Relaxed crystal structures

MgIn2Se4 (R-3m), relaxed in HSE06+D3:
{"group": "R-3m", "cell": {"a": 4.021, "c": 39.062}, "sites": [["Mg", "3a", 0, 0, 0], ["In", "6c", 0, 0, 0.2357], ["Se", "6c", 0, 0, 0.1287], ["Se", "6c", 0, 0, 0.2992]]}

MgAl2Se4 (R-3m), relaxed in HSE06+D3:
{"group": "R-3m", "cell": {"a": 3.829, "c": 37.943}, "sites": [["Mg", "3a", 0, 0, 0], ["Al", "6c", 0, 0, 0.2361], ["Se", "6c", 0, 0, 0.1251], ["Se", "6c", 0, 0, 0.2959]]}

Li2Mg2S3 (R-3m), relaxed in HSE06+D3:
{"group": "R-3m", "cell": {"a": 3.714, "c": 27.195}, "sites": [["S", "3a", 0, 0, 0], ["Mg", "6c", 0, 0, 0.3868], ["S", "6c", 0, 0, 0.2267], ["Li", "6c", 0, 0, 0.1379]]}

MgAl2S4 (R-3m), relaxed in HSE06+D3:
{"group": "R-3m", "cell": {"a": 3.647, "c": 35.982}, "sites": [["Mg", "3a", 0, 0, 0], ["Al", "6c", 0, 0, 0.2359], ["S", "6c", 0, 0, 0.1239], ["S", "6c", 0, 0, 0.2955]]}

Li2Be2S3 (R-3m), relaxed in HSE06+D3:
{"group": "R-3m", "cell": {"a": 3.538, "c": 28.11}, "sites": [["S", "3a", 0, 0, 0], ["Be", "6c", 0, 0, 0.0964], ["S", "6c", 0, 0, 0.2223], ["Li", "6c", 0, 0, 0.3031]]}

Li2Zn2S3 (R-3m), relaxed in HSE06+D3:
{"group": "R-3m", "cell": {"a": 3.668, "c": 26.699}, "sites": [["S", "3a", 0, 0, 0], ["Zn", "6c", 0, 0, 0.3866], ["S", "6c", 0, 0, 0.2282], ["Li", "6c", 0, 0, 0.1374]]}

Li2Mg2S3 (R-3m), relaxed in r2SCAN+rVV10:
{"group": "R-3m", "cell": {"a": 3.774, "c": 27.785}, "sites": [["S", "3a", 0, 0, 0], ["Mg", "6c", 0, 0, 0.3866], ["S", "6c", 0, 0, 0.2272], ["Li", "6c", 0, 0, 0.1377]]}

Li2Mg2S3 (P63/mmc), relaxed in HSE06+D3:
{"group": "P6_3/mmc", "cell": {"a": 3.699, "c": 18.305}, "sites": [["S", "2c", "1/3", "2/3", 0.25], ["Mg", "4e", 0, 0, 0.168], ["S", "4f", "1/3", "2/3", 0.5894], ["Li", "4f", "1/3", "2/3", 0.0425]]}

Li2Mg2S3 (Imm2), relaxed in HSE06+D3:
{"group": "Imm2", "cell": {"a": 3.969, "b": 12.007, "c": 5.536}, "sites": [["S", "2a", 0, 0, 0], ["S", "4d", 0, 0.3387, 0.0263], ["Mg", "4d", 0, 0.1771, 0.774], ["Li", "2b", 0, 0.5, 0.7621], ["Li", "2b", 0, 0.5, 0.2646]]}
